Relaxed surfaces of SiBe3Ru4 (P4/mmm)

Miller indices refer to the conventional cell with roughly a = 3.9 Å, c = 5.5 Å. A slab's termination, or an adsorbate's site, needn't be the most stable one. Unless it was free, the lattice is the bulk crystal's, which may come from another functional.

A (100) slab (9 Be, 12 Ru and 3 Si atoms), relaxed in r2SCAN with the first 8 atoms held:
24
Lattice="3.9793 0 0 0 5.6042 0 0 0 24.3683" pbc="T T F"
Si 0 0 11.189
Ru 1.99 1.429 11.189
Be 0 2.802 11.189
Ru 1.99 4.175 11.189
Be 1.99 0 13.179
Ru 0 1.429 13.179
Be 1.99 2.802 13.179
Ru 0 4.175 13.179
Si 0 0 7.22
Ru 1.99 1.453 7.215
Ru 1.99 4.151 7.215
Be 0 2.802 7.332
Be 1.99 0 9.172
Ru 0 1.414 9.209
Be 1.99 2.802 9.191
Ru 0 4.19 9.209
Si 0 0 15.166
Ru 1.99 1.414 15.152
Be 0 2.802 15.196
Ru 1.99 4.19 15.152
Be 1.99 0 17.023
Be 1.99 2.802 16.994
Ru 0 1.418 17.138
Ru 0 4.186 17.138

A (001) slab (9 Be, 12 Ru and 3 Si atoms), relaxed in r2SCAN with the first 12 atoms held:
24
Lattice="3.9793 0 0 0 3.9793 0 0 0 29.8599" pbc="T T F"
Ru 1.99 0 11.442
Ru 0 1.99 11.442
Be 0 0 12.814
Be 1.99 1.99 12.814
Ru 1.99 0 14.187
Ru 0 1.99 14.187
Si 0 0 15.616
Be 1.99 1.99 15.616
Ru 1.99 0 17.046
Ru 0 1.99 17.046
Be 0 0 18.418
Be 1.99 1.99 18.418
Be 0 0 7.469
Be 1.99 1.99 7.509
Ru 1.99 0 8.592
Ru 0 1.99 8.592
Si 0 0 10.022
Be 1.99 1.99 10.014
Ru 1.99 0 19.802
Ru 0 1.99 19.802
Si 0 0 21.197
Be 1.99 1.99 21.162
Ru 1.99 0 22.544
Ru 0 1.99 22.544

A (111) slab (30 Be, 40 Ru and 10 Si atoms), relaxed in r2SCAN:
80
Lattice="5.6276 0 0 0 12.5418 0 0 0 26.9932" pbc="T T F"
Be 0 2.194 7.538
Be 2.814 2.137 7.562
Ru 1.359 0.411 7.927
Ru 4.269 0.411 7.927
Ru 1.492 6.944 8.017
Ru 4.136 6.944 8.017
Si 0 5.043 8.497
Si 2.814 11.074 8.466
Be 2.814 4.988 8.636
Be 0 11.036 8.638
Ru 1.403 3.118 9.038
Ru 4.225 3.118 9.038
Ru 1.438 9.188 9.091
Ru 4.19 9.188 9.091
Be 0 1.267 9.731
Be 2.814 1.262 9.674
Be 0 7.379 9.844
Be 2.814 7.38 9.918
Ru 1.428 11.917 10.326
Ru 4.2 11.917 10.326
Ru 1.397 5.597 10.39
Ru 4.23 5.597 10.39
Be 0 3.727 11.007
Si 2.814 3.721 10.999
Si 0 10.058 10.967
Be 2.814 10.052 10.988
Ru 1.408 1.847 11.592
Ru 4.22 1.847 11.592
Ru 1.395 8.16 11.613
Ru 4.232 8.16 11.613
Be 0 6.28 12.208
Be 2.814 6.287 12.199
Be 0 12.523 12.172
Be 2.814 12.535 12.193
Ru 1.408 4.417 12.908
Ru 4.22 4.417 12.908
Ru 1.404 10.689 12.901
Ru 4.224 10.689 12.901
Si 0 2.483 13.497
Be 2.814 2.483 13.497
Be 0 8.754 13.497
Si 2.814 8.754 13.497
Ru 1.408 0.549 14.085
Ru 4.22 0.549 14.085
Ru 1.404 6.819 14.092
Ru 4.224 6.819 14.092
Be 0 4.985 14.822
Be 2.814 4.973 14.8
Be 0 11.228 14.786
Be 2.814 11.221 14.794
Ru 1.408 3.119 15.401
Ru 4.22 3.119 15.401
Ru 1.395 9.348 15.38
Ru 4.232 9.348 15.38
Be 0 1.239 15.986
Si 2.814 1.245 15.994
Si 0 7.45 16.026
Be 2.814 7.456 16.005
Ru 1.397 11.911 16.603
Ru 4.23 11.911 16.603
Ru 1.428 5.591 16.667
Ru 4.2 5.591 16.667
Be 0 10.129 17.15
Be 2.814 10.128 17.075
Be 0 3.7 17.262
Be 2.814 3.705 17.319
Ru 1.438 8.32 17.902
Ru 4.19 8.32 17.902
Ru 1.403 1.848 17.955
Ru 4.225 1.848 17.955
Be 0 6.473 18.355
Be 2.814 12.521 18.357
Si 2.814 6.434 18.528
Si 0 12.465 18.496
Ru 1.492 10.564 18.976
Ru 4.136 10.564 18.976
Ru 1.359 4.555 19.066
Ru 4.269 4.555 19.066
Be 2.814 2.829 19.431
Be 0 2.772 19.455

A (110) slab (12 Be, 16 Ru and 4 Si atoms), relaxed in r2SCAN with the first 16 atoms held:
32
Lattice="5.6042 0 0 0 5.6276 0 0 0 24.2683" pbc="T T F"
Be 0 0 10.024
Be 2.802 0 10.024
Si 0 2.814 10.024
Be 2.802 2.814 10.024
Ru 1.429 1.407 11.431
Ru 4.175 1.407 11.431
Ru 1.429 4.221 11.431
Ru 4.175 4.221 11.431
Si 0 0 12.838
Be 2.802 0 12.838
Be 0 2.814 12.838
Be 2.802 2.814 12.838
Ru 1.429 1.407 14.245
Ru 4.175 1.407 14.245
Ru 1.429 4.221 14.245
Ru 4.175 4.221 14.245
Si 0 0 7.429
Be 2.802 0 7.499
Be 0 2.814 7.501
Be 2.802 2.814 7.501
Ru 1.42 1.414 8.596
Ru 4.184 1.414 8.596
Ru 1.42 4.214 8.596
Ru 4.184 4.214 8.596
Be 2.802 0 15.43
Be 0 0 15.523
Be 2.802 2.814 15.57
Si 0 2.814 15.733
Ru 1.536 1.262 16.938
Ru 4.068 1.262 16.938
Ru 1.536 4.365 16.938
Ru 4.068 4.365 16.938

A (112) slab (18 Be, 24 Ru and 6 Si atoms), relaxed in r2SCAN:
48
Lattice="5.6276 0 0 0 7.9421 0 0 0 24.3878" pbc="T T F"
Ru 1.432 1.997 7.226
Ru 4.196 1.997 7.226
Be 0 0.039 7.323
Be 2.814 0.021 7.301
Si 0 3.985 7.251
Ru 1.45 5.966 7.275
Ru 4.177 5.966 7.275
Be 2.814 3.992 7.399
Be 0 1.937 9.182
Si 2.814 1.967 9.209
Be 0 5.935 9.191
Ru 1.418 7.878 9.191
Ru 4.21 7.878 9.191
Ru 1.389 3.971 9.254
Ru 4.239 3.971 9.254
Be 2.814 5.902 9.253
Ru 1.405 1.975 11.203
Ru 4.222 1.975 11.203
Be 0 3.939 11.228
Be 2.814 3.946 11.202
Ru 1.398 5.909 11.188
Ru 4.229 5.909 11.188
Si 0 7.921 11.185
Be 2.814 7.916 11.186
Be 0 1.936 13.186
Be 2.814 1.943 13.16
Ru 1.408 3.907 13.185
Ru 4.219 3.907 13.185
Be 0 5.908 13.201
Si 2.814 5.903 13.203
Ru 1.415 7.915 13.199
Ru 4.212 7.915 13.199
Ru 1.425 1.911 15.134
Ru 4.203 1.911 15.134
Be 0 7.922 15.135
Si 0 3.915 15.179
Be 2.814 3.945 15.206
Ru 1.396 5.946 15.196
Ru 4.231 5.946 15.196
Be 2.814 7.889 15.197
Be 0 1.89 16.988
Si 2.814 1.897 17.137
Be 2.814 5.843 17.065
Be 0 5.861 17.087
Ru 1.363 7.858 17.113
Ru 4.264 7.858 17.113
Ru 1.382 3.885 17.161
Ru 4.245 3.885 17.161

A (210) slab (18 Be, 24 Ru and 6 Si atoms), relaxed in r2SCAN with the first 16 atoms held:
48
Lattice="5.6042 0 0 0 8.898 0 0 0 24.2078" pbc="T T F"
Ru 1.429 0 10.769
Ru 4.175 0 10.769
Be 0 4.449 10.769
Be 2.802 4.449 10.769
Ru 1.429 2.669 11.659
Ru 4.175 2.669 11.659
Si 0 7.118 11.659
Be 2.802 7.118 11.659
Be 0 0.89 12.549
Be 2.802 0.89 12.549
Ru 1.429 5.339 12.549
Ru 4.175 5.339 12.549
Si 0 3.559 13.439
Be 2.802 3.559 13.439
Ru 1.429 8.008 13.439
Ru 4.175 8.008 13.439
Ru 1.499 7.187 7.357
Ru 4.105 7.187 7.357
Be 0 2.306 7.571
Be 2.802 2.418 7.569
Ru 1.476 0.622 8.139
Ru 4.128 0.622 8.139
Si 0 5.381 8.126
Be 2.802 5.342 8.252
Ru 1.403 3.544 8.907
Ru 4.201 3.544 8.907
Be 0 7.858 9.142
Be 2.802 7.828 9.195
Be 2.802 1.796 9.848
Si 0 1.772 9.863
Ru 1.411 6.167 9.928
Ru 4.193 6.167 9.928
Ru 1.421 1.799 14.276
Ru 4.183 1.799 14.276
Be 0 6.248 14.382
Be 2.802 6.215 14.384
Si 0 0.085 15.119
Be 2.802 0.121 15.112
Ru 1.411 4.434 15.278
Ru 4.193 4.434 15.278
Be 2.802 2.625 15.947
Be 0 2.597 15.975
Ru 1.46 7.315 16.131
Ru 4.144 7.315 16.131
Be 2.802 5.53 16.668
Si 0 5.577 16.747
Ru 1.448 0.872 16.882
Ru 4.156 0.872 16.882

A (113) slab (42 Be, 56 Ru and 14 Si atoms), relaxed in r2SCAN:
112
Lattice="5.6276 0 0 0 20.2647 0 0 0 25.3142" pbc="T T F"
Si 0 0.44 7.306
Be 2.814 0.455 7.437
Ru 1.441 2.252 7.652
Ru 4.187 2.252 7.652
Ru 1.525 11.983 7.841
Ru 4.102 11.983 7.841
Be 0 4.185 8.104
Be 2.814 4.17 8.06
Be 0 13.808 8.138
Be 2.814 14.043 8.201
Ru 1.429 6.02 8.383
Ru 4.198 6.02 8.383
Ru 1.34 15.928 8.446
Ru 4.288 15.928 8.446
Si 0 7.972 8.814
Si 2.814 17.857 8.77
Be 0 17.94 8.947
Be 2.814 7.926 8.96
Ru 1.406 19.833 8.984
Ru 4.222 19.833 8.984
Ru 1.494 9.911 9.127
Ru 4.134 9.911 9.127
Be 0 1.513 9.5
Be 2.814 1.465 9.522
Be 0 11.792 9.728
Be 2.814 11.84 9.768
Ru 1.433 3.479 9.89
Ru 4.195 3.479 9.89
Ru 1.397 13.662 9.985
Ru 4.23 13.662 9.985
Be 0 5.435 10.254
Si 2.814 5.472 10.303
Be 2.814 15.603 10.417
Si 0 15.625 10.457
Ru 1.389 7.417 10.749
Ru 4.239 7.417 10.749
Ru 1.426 17.554 10.747
Ru 4.202 17.554 10.747
Be 0 19.5 10.926
Be 2.814 19.54 10.917
Be 0 9.351 11.005
Be 2.814 9.309 11.121
Ru 1.402 1.16 11.434
Ru 4.226 1.16 11.434
Ru 1.409 11.225 11.526
Ru 4.219 11.225 11.526
Si 0 3.115 11.823
Be 2.814 3.097 11.855
Be 0 13.176 11.926
Si 2.814 13.201 11.928
Ru 1.396 5.077 12.268
Ru 4.232 5.077 12.268
Ru 1.404 15.152 12.396
Ru 4.224 15.152 12.396
Be 0 6.994 12.657
Be 2.814 6.994 12.657
Be 0 17.126 12.657
Be 2.814 17.126 12.657
Ru 1.404 19.1 12.918
Ru 4.224 19.1 12.918
Ru 1.396 8.91 13.046
Ru 4.232 8.91 13.046
Be 0 0.812 13.388
Si 2.814 0.786 13.386
Si 0 10.873 13.491
Be 2.814 10.891 13.459
Ru 1.409 2.762 13.788
Ru 4.219 2.762 13.788
Ru 1.402 12.828 13.88
Ru 4.226 12.828 13.88
Be 2.814 4.679 14.193
Be 0 4.637 14.309
Be 2.814 14.713 14.397
Be 0 14.752 14.388
Ru 1.389 6.57 14.565
Ru 4.239 6.57 14.565
Ru 1.426 16.698 14.567
Ru 4.202 16.698 14.567
Si 0 18.628 14.858
Be 2.814 18.649 14.897
Si 2.814 8.515 15.011
Be 0 8.552 15.06
Ru 1.397 0.326 15.329
Ru 4.23 0.326 15.329
Ru 1.433 10.508 15.424
Ru 4.195 10.508 15.424
Be 2.814 2.147 15.546
Be 0 2.195 15.586
Be 0 12.475 15.814
Be 2.814 12.523 15.792
Ru 1.494 4.076 16.187
Ru 4.134 4.076 16.187
Ru 1.406 14.419 16.33
Ru 4.222 14.419 16.33
Be 2.814 6.061 16.354
Be 0 16.312 16.368
Si 0 6.015 16.5
Si 2.814 16.395 16.544
Ru 1.429 7.968 16.931
Ru 4.198 7.968 16.931
Ru 1.34 18.325 16.869
Ru 4.288 18.325 16.869
Be 2.814 20.209 17.113
Be 0 0.18 17.176
Be 0 9.803 17.21
Be 2.814 9.818 17.254
Ru 1.525 2.004 17.473
Ru 4.102 2.004 17.473
Ru 1.441 11.735 17.662
Ru 4.187 11.735 17.662
Be 2.814 13.532 17.877
Si 0 13.547 18.008

A (211) slab (21 Be, 28 Ru and 7 Si atoms), relaxed in r2SCAN with the first 22 atoms held:
56
Lattice="6.8733 0 0 -2.2656 7.6121 0 0 0 26.2758" pbc="T T F"
Be 5.721 1.737 11.018
Be 4.589 5.543 11.018
Ru 3.404 1.06 11.433
Ru 2.317 4.838 11.45
Be 1.133 0.354 11.866
Si 0 4.16 11.866
Ru 4.556 3.483 12.281
Ru 3.469 7.261 12.298
Be 2.285 2.778 12.714
Be 1.152 6.584 12.714
Ru 0.014 2.072 13.147
Ru -1.166 5.906 13.129
Si 4.569 1.395 13.562
Be 3.437 5.201 13.562
Ru 2.252 0.717 13.977
Ru 1.166 4.495 13.995
Be 6.854 0.012 14.41
Be 5.721 3.818 14.41
Ru 3.404 3.14 14.825
Ru 2.317 6.918 14.843
Be 1.133 2.435 15.258
Si 0 6.241 15.258
Ru 1.29 0.375 7.413
Be 3.574 7.292 7.836
Be 4.363 3.429 7.946
Ru 1.084 6.684 8.145
Ru 2.18 2.667 8.194
Si -0.215 1.987 8.521
Be -1.333 5.892 8.62
Ru 4.376 1.32 8.815
Ru 3.234 5.176 8.782
Be 1.074 4.525 9.387
Be 2.177 0.651 9.477
Ru 5.694 3.815 9.678
Ru 4.561 7.608 9.815
Be 3.457 3.141 10.199
Si 2.287 6.911 10.252
Ru 1.149 2.432 10.566
Ru -0.021 6.226 10.585
Ru 5.735 1.767 15.668
Ru 4.549 5.542 15.706
Be 3.428 1.108 16.039
Be 2.258 4.809 16.083
Ru 1.161 0.392 16.464
Ru -0.004 4.167 16.585
Be 3.565 7.381 16.769
Si 4.618 3.417 17.007
Ru 1.36 6.681 17.381
Ru 2.378 2.796 17.476
Be -0.898 6.032 17.648
Be 0.103 2.086 17.665
Ru 3.55 5.405 18.07
Ru 4.66 1.242 18.174
Be 1.353 4.602 18.289
Si 2.194 0.68 18.572
Ru 4.466 7.575 18.89

A (103) slab (42 Be, 56 Ru and 14 Si atoms), relaxed in r2SCAN with the first 44 atoms held:
112
Lattice="7.9587 0 0 0 13.188 0 0 0 26.3085" pbc="T T F"
Be 1.99 1.771 11.04
Be 5.969 1.771 11.04
Si 0 8.365 11.04
Si 3.979 8.365 11.04
Ru 1.99 4.156 11.438
Ru 5.969 4.156 11.438
Ru 0 10.774 11.489
Ru 3.979 10.774 11.489
Be 1.99 6.564 11.886
Be 5.969 6.564 11.886
Be 0 13.158 11.886
Be 3.979 13.158 11.886
Ru 0 2.354 12.283
Ru 3.979 2.354 12.283
Ru 1.99 8.973 12.334
Ru 5.969 8.973 12.334
Si 0 4.763 12.732
Si 3.979 4.763 12.732
Be 1.99 11.357 12.732
Be 5.969 11.357 12.732
Ru 1.99 0.553 13.129
Ru 5.969 0.553 13.129
Ru 0 7.171 13.18
Ru 3.979 7.171 13.18
Be 1.99 2.962 13.577
Be 5.969 2.962 13.577
Be 0 9.556 13.577
Be 3.979 9.556 13.577
Ru 1.99 5.37 14.025
Ru 5.969 5.37 14.025
Ru 0 11.94 13.974
Ru 3.979 11.94 13.974
Si 0 1.161 14.423
Si 3.979 1.161 14.423
Be 1.99 7.755 14.423
Be 5.969 7.755 14.423
Ru 1.99 10.139 14.82
Ru 5.969 10.139 14.82
Ru 0 3.569 14.871
Ru 3.979 3.569 14.871
Be 0 5.954 15.268
Be 3.979 5.954 15.268
Be 1.99 12.548 15.268
Be 5.969 12.548 15.268
Ru 0.029 13.075 7.377
Ru 1.949 6.356 7.47
Si 0.018 2.262 7.715
Si 4.017 2.659 7.869
Be 1.993 8.893 7.905
Be 5.938 9.182 8.019
Ru 6.042 11.495 8.142
Ru 0.156 4.845 8.191
Ru 3.872 5.017 8.211
Ru 1.884 11.37 8.173
Be 0.003 7.349 8.605
Be 3.941 7.431 8.573
Be 1.934 0.711 8.705
Be 6.052 0.759 8.688
Ru 6.059 3.175 8.819
Ru 1.954 3.13 8.874
Ru 0.025 9.691 8.884
Ru 3.929 9.715 8.884
Si 3.989 12.059 9.319
Be 6.001 5.441 9.384
Be 1.99 5.409 9.548
Si 7.939 12.063 9.492
Ru 3.993 1.223 9.72
Ru 5.96 7.77 9.724
Ru 1.978 7.73 9.789
Ru 0.012 1.256 9.858
Be 3.998 3.569 10.193
Be 5.965 10.178 10.209
Be 0.004 3.589 10.258
Be 1.981 10.14 10.272
Ru 3.994 5.967 10.575
Ru 7.946 5.958 10.573
Ru 2.018 12.564 10.645
Ru 5.942 12.589 10.671
Ru 6.002 1.77 15.735
Ru 0.007 8.294 15.667
Ru 3.972 8.313 15.678
Ru 1.968 1.772 15.765
Be 5.958 4.147 15.998
Si 3.989 10.735 16.043
Be 1.97 4.199 16.063
Si 7.955 10.698 16.095
Ru 5.96 6.498 16.429
Ru 3.986 13.124 16.536
Ru 1.974 6.536 16.615
Ru 0.02 13.081 16.576
Be 4.006 2.251 16.756
Be 2.012 8.878 16.825
Be 5.987 8.866 16.82
Be 7.927 2.195 17.03
Ru 4.006 4.542 17.419
Ru 7.869 4.475 17.463
Ru 2.04 11.124 17.501
Ru 5.944 11.199 17.467
Be 5.977 0.362 17.633
Be 2.017 0.274 17.679
Si 4.017 6.985 17.746
Si 7.893 6.89 17.782
Ru 2.157 2.787 18.067
Ru 5.783 2.97 18.099
Ru 0.027 9.352 18.129
Ru 4.031 9.521 18.133
Be 1.927 5.069 18.266
Be 0.013 11.707 18.343
Be 5.961 5.495 18.443
Be 3.981 12.034 18.467
Ru 4.027 1.37 18.837
Ru 5.953 7.857 18.876

A (102) slab (15 Be, 20 Ru and 5 Si atoms), relaxed in r2SCAN with the first 16 atoms held:
40
Lattice="3.9793 0 0 0 9.7338 0 0 0 24.7763" pbc="T T F"
Ru 0 7.257 10.647
Ru 0 2.423 10.693
Be 0 4.84 10.67
Si 0 9.707 10.67
Ru 1.99 0.796 11.839
Be 1.99 3.213 11.815
Ru 1.99 5.63 11.792
Be 1.99 8.08 11.815
Ru 0 4.003 12.938
Be 0 1.586 12.961
Si 0 6.453 12.961
Ru 0 8.903 12.984
Ru 1.99 2.377 14.083
Be 1.99 4.826 14.106
Ru 1.99 7.276 14.13
Be 1.99 9.693 14.106
Ru 1.99 2.374 7.325
Be 1.99 4.743 7.497
Ru 1.99 7.181 7.452
Be 1.99 9.696 7.52
Si 0 3.382 8.317
Ru 0 5.859 8.298
Ru 0 0.884 8.35
Be 0 8.29 8.389
Ru 1.99 8.797 9.542
Be 1.99 1.541 9.56
Ru 1.99 4.007 9.598
Be 1.99 6.381 9.625
Ru 0 0.701 15.201
Si 0 3.18 15.202
Be 0 8.056 15.222
Ru 0 5.622 15.25
Be 1.99 1.393 16.286
Be 1.99 6.246 16.327
Ru 1.99 8.68 16.499
Ru 1.99 3.849 16.552
Si 0 0.013 17.443
Ru 0 2.392 17.444
Be 0 4.913 17.357
Ru 0 7.254 17.397

A (312) slab (27 Be, 36 Ru and 9 Si atoms), relaxed in r2SCAN:
72
Lattice="7.9421 0 0 -0.0331 9.7338 0 0 0 23.6267" pbc="T T F"
Si 3.947 6.416 7.288
Ru 4.027 8.889 7.271
Be 3.992 1.481 7.421
Be 7.868 1.519 7.439
Ru 3.955 4.008 7.371
Ru 7.927 3.992 7.372
Ru 7.868 8.862 7.387
Be 7.903 6.384 7.482
Ru 1.999 2.561 8.243
Ru 5.912 2.646 8.229
Si 2.088 0.091 8.296
Ru 1.944 7.379 8.251
Ru 5.955 7.49 8.308
Be 5.911 0.227 8.435
Be 1.966 5.009 8.449
Be 5.938 5.062 8.441
Ru 0.036 0.745 9.518
Ru 3.95 5.682 9.538
Be 0.014 8.037 9.55
Be 3.915 8.136 9.52
Ru 3.982 0.866 9.561
Si 0.001 3.187 9.593
Be 3.943 3.251 9.578
Ru -0.012 5.65 9.551
Be 6.006 1.651 10.52
Be 1.963 6.515 10.54
Be 1.985 1.686 10.625
Si 5.94 6.533 10.636
Ru 5.925 4.043 10.701
Ru 1.998 4.086 10.682
Ru 1.943 8.941 10.668
Ru 5.962 8.963 10.668
Be 0.017 0.014 11.813
Si 3.988 0.014 11.813
Ru 7.91 2.42 11.843
Ru 4.038 2.471 11.82
Be 0 4.88 11.813
Be 3.971 4.88 11.813
Ru 0.032 7.341 11.784
Ru 3.904 7.29 11.807
Ru 2.018 5.717 12.926
Ru 5.944 5.674 12.944
Ru 1.98 0.797 12.959
Ru 5.999 0.82 12.958
Si 2.002 3.228 12.99
Be 5.957 8.075 13.002
Be 5.98 3.246 13.087
Be 1.936 8.11 13.107
Be 4 6.51 14.048
Si -0.001 6.574 14.033
Be 4.027 1.625 14.107
Be 7.928 1.724 14.077
Ru 0.012 4.111 14.076
Ru 3.993 4.079 14.088
Ru 3.961 8.895 14.065
Ru 7.906 9.015 14.109
Be 2.004 4.698 15.186
Be 5.977 4.752 15.178
Be 2.031 9.534 15.191
Ru 1.987 2.271 15.319
Si 5.854 9.669 15.33
Ru 5.998 2.382 15.376
Ru 2.03 7.115 15.398
Ru 5.943 7.2 15.384
Be 0.039 3.377 16.144
Ru 0.074 0.899 16.24
Be 0.074 8.242 16.188
Be 3.95 8.28 16.206
Si 3.995 3.345 16.339
Ru 0.016 5.769 16.254
Ru 3.988 5.753 16.255
Ru 3.916 0.871 16.356
